Relaxed structures: P42/n Ag4SiO4(101) on R-3m Sb2Te3(0001)

1 cell of Ag4SiO4(101) on 4 of Sb2Te3(0001), with [010] along [10-10]; the film is strained by +0.3% and −2.1% in the plane and +1.4% along its normal. The learned potential PET-MAD placed the film on the substrate, for up to three pairs of terminations. DFT then relaxed up to 6 Å on each side of the interface, with the rest of the substrate held and the rest of the film rigid, and the same atoms of each slab alone.

The interface (48 Ag, 48 O, 24 Sb, 12 Si and 36 Te atoms), relaxed in r2SCAN+rVV10:
168
Lattice="0 7.4168 0 -8.5641 0 0 0 0 67.2" pbc="T T F"
Te -8.559 0 7.067
Te -4.277 0 7.067
Te -6.418 3.709 7.067
Te -2.136 3.709 7.067
Sb -6.419 1.239 8.758
Sb -2.137 1.239 8.758
Sb -8.56 4.948 8.758
Sb -4.278 4.948 8.758
Te -8.562 2.474 10.73
Te -4.28 2.474 10.73
Te -6.421 6.183 10.73
Te -2.139 6.183 10.73
Sb -4.282 0 12.698
Sb 0 0 12.698
Sb -6.423 3.708 12.698
Sb -2.141 3.708 12.698
Te -6.423 1.236 14.399
Te -2.141 1.236 14.399
Te -4.282 4.944 14.399
Te 0 4.944 14.399
Te -4.282 2.472 17.428
Te 0 2.472 17.428
Te -6.423 6.181 17.428
Te -2.141 6.181 17.428
Sb -4.282 0 19.129
Sb 0 0 19.129
Sb -6.423 3.708 19.129
Sb -2.141 3.708 19.129
Te -6.423 1.236 21.103
Te -2.141 1.236 21.103
Te -4.282 4.944 21.103
Te 0 4.944 21.103
Sb -4.282 2.472 23.077
Sb 0 2.472 23.077
Sb -6.423 6.181 23.077
Sb -2.141 6.181 23.077
Te -4.282 0 24.778
Te 0 0 24.778
Te -6.423 3.708 24.778
Te -2.141 3.708 24.778
Te -6.423 1.236 27.807
Te -2.141 1.236 27.807
Te -4.282 4.944 27.807
Te 0 4.944 27.807
Sb -4.282 2.472 29.508
Sb 0 2.472 29.508
Sb -6.423 6.181 29.508
Sb -2.141 6.181 29.508
Te -4.317 7.387 31.436
Te -6.401 3.704 31.492
Te -2.155 3.734 31.536
Te -8.547 7.405 31.503
Sb -6.39 1.232 33.512
Sb -2.086 1.225 33.475
Sb -4.263 4.858 33.477
Sb -0.043 5.02 33.461
Te -4.225 2.438 35.221
Te -0.029 2.414 35.179
Te -6.47 6.219 35.236
Te -2.086 6.203 35.172
Ag -0.652 0.443 37.056
O -7.095 3.323 37.207
Ag -5.272 4.293 37.418
O -3.434 5.282 37.648
Ag -6.435 7.166 37.79
O -4.195 0.396 38.052
Ag -2.145 3.736 38.181
O -0.641 2.342 38.514
Si -7.624 2.811 38.648
Si -3.328 6.585 38.661
O -1.763 7.028 38.801
O -6.782 1.497 39.131
Ag -0.154 5.739 39.266
Ag -4.32 1.959 39.502
O -7.559 4.001 39.775
Ag -5.849 5.214 40.12
O -3.892 6.067 40.118
Ag -1.398 1.536 40.375
Ag -7.156 0.433 40.921
O -4.605 3.255 41.186
Ag -2.677 4.131 41.285
O -0.958 5.302 41.598
Ag -4.202 7.328 41.78
O -1.753 0.396 42.13
Ag -8.316 3.62 42.146
O -6.71 2.304 42.531
Si -0.864 6.548 42.649
Si -5.156 2.784 42.655
O -7.872 7.025 42.772
O -4.262 1.52 43.18
Ag -6.324 5.672 43.186
Ag -1.839 2.01 43.532
O -5.091 4.02 43.722
Ag -3.376 5.217 44.05
O -1.417 6.059 44.108
Ag -7.444 1.534 44.394
Ag -4.681 0.383 44.924
O -2.155 3.28 45.206
Ag -0.202 4.117 45.271
O -7.053 5.309 45.593
Ag -1.738 7.324 45.779
O -7.874 0.396 46.131
Ag -5.82 3.656 46.129
O -4.264 2.304 46.537
Si -2.71 2.784 46.662
Si -6.982 6.548 46.656
O -5.427 7.025 46.779
O -1.817 1.52 47.186
Ag -3.878 5.672 47.192
Ag -7.957 2.01 47.538
O -2.645 4.02 47.728
Ag -0.93 5.217 48.057
O -7.535 6.059 48.114
Ag -4.999 1.534 48.4
Ag -2.235 0.383 48.93
O -8.274 3.28 49.212
Ag -6.321 4.117 49.278
O -4.608 5.309 49.599
Ag -7.856 7.324 49.786
O -5.428 0.396 50.137
Ag -3.374 3.656 50.135
O -1.819 2.304 50.544
Si -0.265 2.784 50.669
Si -4.537 6.548 50.662
O -2.981 7.025 50.785
O -7.935 1.52 51.193
Ag -1.432 5.672 51.199
Ag -5.512 2.01 51.544
O -0.199 4.02 51.735
Ag -7.048 5.217 52.063
O -5.089 6.059 52.121
Ag -2.553 1.534 52.407
Ag -8.354 0.383 52.937
O -5.828 3.28 53.219
Ag -3.875 4.117 53.285
O -2.162 5.309 53.606
Ag -5.41 7.324 53.792
O -2.983 0.396 54.144
Ag -0.928 3.656 54.142
O -7.937 2.304 54.55
Si -6.383 2.784 54.675
Si -2.091 6.548 54.669
O -0.535 7.025 54.791
O -5.512 1.511 55.211
Ag -7.508 5.699 55.162
Ag -3.064 1.991 55.583
O -6.281 4.039 55.707
Ag -4.558 5.191 56.041
O -2.639 6.09 56.139
Ag -0.034 1.435 56.441
Ag -5.826 0.357 56.996
Ag -1.408 4.2 57.119
O -3.357 3.29 57.228
O -8.201 5.339 57.503
Ag -2.88 7.385 57.812
Ag -7.022 3.626 58.034
O -0.383 0.379 58.276
O -5.448 2.312 58.549
Si -3.887 2.752 58.706
Si -8.145 6.436 58.732
O -6.554 6.901 58.874
O -3.01 1.506 59.246
Ag -0.879 2.4 59.166
Ag -5.02 5.551 59.179
O -3.742 4.015 59.756
Ag -1.891 4.913 59.933
Ag -6.928 1.483 59.977
O -0.105 5.833 60.12

The strained slab of P42/n Ag4SiO4(101) alone (48 Ag, 48 O and 12 Si atoms), relaxed in r2SCAN+rVV10:
108
Lattice="0 7.4168 0 -8.5641 0 0 0 0 36" pbc="T T F"
O -7.136 3.482 6.542
Ag -0.297 0.431 6.698
Ag -5.352 4.413 6.737
O -3.499 5.313 6.906
O -4.22 0.407 7.421
Ag -2.231 3.772 7.488
Ag -6.35 6.947 7.492
O -0.686 2.43 7.798
Si -7.661 2.899 7.941
Si -3.347 6.572 7.96
O -1.779 7.001 8.108
O -6.86 1.538 8.395
Ag -0.212 5.701 8.645
Ag -4.362 1.957 8.841
O -7.598 4 9.165
O -3.871 6.034 9.435
Ag -5.84 5.155 9.583
Ag -1.433 1.55 9.666
Ag -7.183 0.481 10.236
O -4.601 3.247 10.522
Ag -2.67 4.122 10.607
O -0.958 5.291 10.946
Ag -4.181 7.325 11.088
O -1.731 0.398 11.449
Ag -8.323 3.605 11.505
O -6.702 2.3 11.865
Si -5.148 2.779 11.99
Si -0.856 6.544 11.984
O -7.864 7.02 12.107
O -4.254 1.516 12.514
Ag -6.316 5.667 12.521
Ag -1.831 2.006 12.866
O -5.083 4.016 13.056
Ag -3.368 5.213 13.385
O -1.409 6.055 13.443
Ag -7.436 1.53 13.728
Ag -4.673 0.379 14.258
O -2.147 3.275 14.541
Ag -0.194 4.112 14.606
O -7.045 5.305 14.928
Ag -1.73 7.32 15.114
O -7.866 0.391 15.465
Ag -5.812 3.652 15.464
O -4.256 2.3 15.872
Si -2.703 2.779 15.997
Si -6.974 6.544 15.991
O -5.419 7.02 16.113
O -1.809 1.516 16.521
Ag -3.87 5.667 16.527
Ag -7.949 2.006 16.873
O -2.637 4.016 17.063
Ag -0.922 5.213 17.392
O -7.527 6.055 17.449
Ag -4.991 1.53 17.735
Ag -2.227 0.379 18.265
O -8.266 3.275 18.547
Ag -6.313 4.112 18.613
O -4.6 5.305 18.934
Ag -7.848 7.32 19.121
O -5.42 0.391 19.472
Ag -3.366 3.652 19.47
O -1.811 2.3 19.878
Si -0.257 2.779 20.003
Si -4.529 6.544 19.997
O -2.973 7.02 20.12
O -7.927 1.516 20.527
Ag -1.424 5.667 20.534
Ag -5.504 2.006 20.879
O -0.191 4.016 21.069
Ag -7.04 5.213 21.398
O -5.081 6.055 21.456
Ag -2.545 1.53 21.741
Ag -8.346 0.379 22.271
O -5.82 3.275 22.554
Ag -3.867 4.112 22.619
O -2.154 5.305 22.941
Ag -5.402 7.32 23.127
O -2.975 0.391 23.479
Ag -0.92 3.652 23.477
O -7.929 2.3 23.885
Si -6.375 2.779 24.01
Si -2.083 6.544 24.003
O -0.527 7.02 24.126
O -5.504 1.506 24.545
Ag -7.5 5.694 24.497
Ag -3.056 1.986 24.917
O -6.273 4.035 25.042
Ag -4.55 5.186 25.376
O -2.63 6.085 25.473
Ag -0.026 1.43 25.776
Ag -5.818 0.352 26.331
Ag -1.4 4.195 26.454
O -3.349 3.286 26.563
O -8.193 5.334 26.838
Ag -2.872 7.38 27.147
Ag -7.014 3.622 27.368
O -0.375 0.374 27.61
O -5.44 2.307 27.884
Si -3.879 2.747 28.041
Si -8.136 6.431 28.066
O -6.546 6.896 28.209
Ag -0.871 2.395 28.501
Ag -5.012 5.546 28.514
O -3.002 1.502 28.581
O -3.734 4.01 29.091
Ag -6.92 1.478 29.311
Ag -1.883 4.909 29.268
O -0.097 5.828 29.455

The interface (48 Ag, 48 O, 24 Sb, 12 Si and 36 Te atoms), relaxed in r2SCAN+rVV10:
168
Lattice="0 7.4168 0 -8.5641 0 0 0 0 67.2" pbc="T T F"
Te -8.559 0 6.91
Te -4.277 0 6.91
Te -6.418 3.709 6.91
Te -2.136 3.709 6.91
Sb -6.419 1.239 8.602
Sb -2.137 1.239 8.602
Sb -8.56 4.948 8.602
Sb -4.278 4.948 8.602
Te -8.562 2.474 10.574
Te -4.28 2.474 10.574
Te -6.421 6.183 10.574
Te -2.139 6.183 10.574
Sb -4.282 0 12.541
Sb 0 0 12.541
Sb -6.423 3.708 12.541
Sb -2.141 3.708 12.541
Te -6.423 1.236 14.243
Te -2.141 1.236 14.243
Te -4.282 4.944 14.243
Te 0 4.944 14.243
Te -4.282 2.472 17.271
Te 0 2.472 17.271
Te -6.423 6.181 17.271
Te -2.141 6.181 17.271
Sb -4.282 0 18.973
Sb 0 0 18.973
Sb -6.423 3.708 18.973
Sb -2.141 3.708 18.973
Te -6.423 1.236 20.946
Te -2.141 1.236 20.946
Te -4.282 4.944 20.946
Te 0 4.944 20.946
Sb -4.282 2.472 22.92
Sb 0 2.472 22.92
Sb -6.423 6.181 22.92
Sb -2.141 6.181 22.92
Te -4.282 0 24.622
Te 0 0 24.622
Te -6.423 3.708 24.622
Te -2.141 3.708 24.622
Te -6.423 1.236 27.65
Te -2.141 1.236 27.65
Te -4.282 4.944 27.65
Te 0 4.944 27.65
Sb -4.282 2.472 29.352
Sb 0 2.472 29.352
Sb -6.423 6.181 29.352
Sb -2.141 6.181 29.352
Te -4.304 0.017 31.334
Te -6.442 3.698 31.331
Te -2.132 3.736 31.32
Te -8.527 7.383 31.36
Sb -2.197 1.227 33.283
Sb -8.481 4.991 33.281
Sb -4.267 5.043 33.297
Sb -6.419 1.236 33.416
Te -4.21 2.456 35.025
Te -2.165 6.222 34.991
Te -0.049 2.426 35.076
Te -6.38 6.199 35.075
Ag -3.291 0.512 36.851
O -0.677 5.359 37.114
Ag -7.439 4.352 37.307
O -5.6 3.365 37.509
Ag -0.002 1.516 37.663
O -6.305 0.82 37.931
Ag -4.308 4.899 38.086
O -2.808 6.302 38.429
Si -5.474 2.074 38.539
Si -1.211 5.87 38.551
O -3.9 1.655 38.663
O -0.388 7.2 39.021
Ag -2.284 2.929 39.158
Ag -6.482 6.705 39.398
O -1.142 4.685 39.684
O -6.047 2.596 39.989
Ag -8.006 3.453 40.011
Ag -3.548 7.145 40.279
Ag -0.757 0.837 40.814
O -6.773 5.42 41.081
Ag -4.848 4.542 41.181
O -3.128 3.377 41.491
Ag -6.369 1.353 41.668
O -3.925 0.869 42.025
Ag -1.923 5.061 42.036
O -0.316 6.376 42.424
Si -3.033 2.132 42.543
Si -7.326 5.896 42.549
O -1.478 1.656 42.666
Ag -8.493 3.009 43.079
O -6.432 7.16 43.073
Ag -4.008 6.67 43.425
O -7.26 4.66 43.615
Ag -5.545 3.463 43.944
O -3.586 2.621 44.001
Ag -1.05 7.146 44.287
Ag -6.851 0.88 44.817
O -4.325 5.401 45.099
Ag -2.372 4.564 45.165
O -0.659 3.371 45.486
Ag -3.907 1.356 45.673
O -1.48 0.868 46.024
Ag -7.989 5.024 46.022
O -6.434 6.376 46.431
Si -0.588 2.132 46.549
Si -4.88 5.896 46.556
O -7.596 1.656 46.672
Ag -6.047 3.009 47.086
O -3.986 7.16 47.08
Ag -1.563 6.67 47.431
O -4.815 4.66 47.622
O -1.14 2.621 48.008
Ag -3.099 3.463 47.95
Ag -7.168 7.146 48.294
Ag -4.405 0.88 48.824
O -1.879 5.401 49.106
Ag -8.49 4.564 49.172
O -6.777 3.371 49.493
Ag -1.462 1.356 49.679
O -7.598 0.868 50.031
Ag -5.543 5.024 50.029
O -3.988 6.376 50.437
Si -6.706 2.132 50.556
Si -2.434 5.896 50.562
O -5.151 1.656 50.678
Ag -3.602 3.009 51.092
O -1.54 7.16 51.086
Ag -7.681 6.67 51.438
O -2.369 4.66 51.628
O -7.259 2.621 52.014
Ag -0.654 3.463 51.957
Ag -4.722 7.146 52.3
Ag -1.959 0.88 52.83
O -7.997 5.401 53.112
Ag -6.045 4.564 53.178
O -4.332 3.371 53.499
Ag -7.58 1.356 53.686
O -5.152 0.868 54.037
Ag -3.098 5.024 54.035
O -1.542 6.376 54.444
Si -4.26 2.132 54.562
Si -8.553 5.896 54.569
O -2.705 1.656 54.685
Ag -1.129 2.983 55.115
O -7.692 7.173 55.123
Ag -5.258 6.62 55.434
O -8.45 4.64 55.599
Ag -6.744 3.471 55.925
O -4.815 2.601 56.023
Ag -2.198 7.257 56.323
Ag -8.039 0.812 56.977
Ag -3.581 4.478 57.061
O -5.522 5.375 57.162
O -1.796 3.418 57.487
Ag -4.98 1.134 57.551
Ag -0.549 5.068 58.001
O -2.564 0.936 58.124
O -7.605 6.395 58.545
Si -6.088 5.89 58.631
Si -1.725 2.237 58.658
O -0.145 1.805 58.778
Ag -2.84 6.296 59.016
Ag -7.27 3.174 59.203
O -5.068 7.066 59.173
O -5.909 4.65 59.713
Ag -4.037 3.806 59.873
O -2.326 2.781 60.057
Ag -5.336 1.492 60.273

The strained slab of P42/n Ag4SiO4(101) alone (48 Ag, 48 O and 12 Si atoms), relaxed in r2SCAN+rVV10:
108
Lattice="0 7.4168 0 -8.5641 0 0 0 0 38.4" pbc="T T F"
O -0.742 5.186 7.613
Ag -2.457 0.814 7.767
Ag -7.518 4.258 7.8
O -5.665 3.356 7.962
O -6.384 0.847 8.483
Ag -8.514 1.724 8.558
Ag -4.396 4.894 8.55
O -2.854 6.234 8.877
Si -5.51 2.099 9.018
Si -1.263 5.769 9.014
O -3.943 1.67 9.166
O -0.465 7.133 9.464
Ag -2.373 2.968 9.714
Ag -6.529 6.717 9.904
O -1.195 4.67 10.239
O -6.032 2.64 10.494
Ag -7.999 3.517 10.646
Ag -3.6 7.127 10.736
Ag -0.788 0.781 11.302
O -6.771 5.433 11.588
Ag -4.841 4.556 11.675
O -3.127 3.389 12.01
Ag -6.35 1.354 12.15
O -3.901 0.867 12.515
Ag -1.93 5.077 12.571
O -0.308 6.382 12.931
Si -3.026 2.138 13.05
Si -7.318 5.902 13.056
O -1.47 1.662 13.172
Ag -8.486 3.015 13.586
O -6.425 7.166 13.58
Ag -4.001 6.676 13.932
O -7.253 4.666 14.122
O -3.579 2.627 14.508
Ag -5.537 3.469 14.451
Ag -1.042 7.152 14.794
Ag -6.843 0.887 15.324
O -4.317 5.407 15.606
Ag -2.364 4.57 15.672
O -0.651 3.377 15.993
Ag -3.9 1.362 16.18
O -1.472 0.874 16.531
Ag -7.982 5.03 16.529
O -6.426 6.382 16.938
Si -0.58 2.138 17.056
Si -4.872 5.902 17.062
O -7.589 1.662 17.179
Ag -6.04 3.015 17.593
O -3.979 7.166 17.587
Ag -1.555 6.676 17.939
O -4.807 4.666 18.129
O -1.133 2.627 18.515
Ag -3.092 3.469 18.457
Ag -7.161 7.152 18.8
Ag -4.397 0.887 19.331
O -1.871 5.407 19.613
Ag -8.483 4.57 19.678
O -6.77 3.377 20
Ag -1.454 1.362 20.186
O -7.59 0.874 20.538
Ag -5.536 5.03 20.536
O -3.981 6.382 20.944
Si -6.699 2.138 21.063
Si -2.427 5.902 21.069
O -5.143 1.662 21.186
Ag -3.594 3.015 21.599
O -1.533 7.166 21.593
Ag -7.674 6.676 21.945
O -2.361 4.666 22.135
O -7.251 2.627 22.521
Ag -0.646 3.469 22.464
Ag -4.715 7.152 22.807
Ag -1.952 0.887 23.337
O -7.99 5.407 23.619
Ag -6.037 4.57 23.685
O -4.324 3.377 24.006
Ag -7.572 1.362 24.193
O -5.145 0.874 24.544
Ag -3.09 5.03 24.542
O -1.535 6.382 24.951
Si -4.253 2.138 25.069
Si -8.545 5.902 25.076
O -2.697 1.662 25.192
Ag -1.121 2.989 25.622
O -7.685 7.179 25.63
Ag -5.25 6.626 25.941
O -8.443 4.646 26.105
Ag -6.737 3.477 26.432
O -4.807 2.607 26.53
Ag -2.19 7.263 26.83
Ag -8.032 0.818 27.484
Ag -3.573 4.484 27.568
O -5.514 5.381 27.669
O -1.789 3.424 27.994
Ag -4.973 1.14 28.058
Ag -0.541 5.074 28.508
O -2.557 0.942 28.631
Si -6.081 5.896 29.138
O -7.597 6.401 29.052
Si -1.717 2.243 29.165
O -0.138 1.811 29.285
Ag -2.833 6.302 29.523
Ag -7.262 3.18 29.71
O -5.061 7.072 29.68
O -5.901 4.656 30.22
Ag -4.029 3.812 30.38
O -2.319 2.787 30.564
Ag -5.329 1.498 30.78
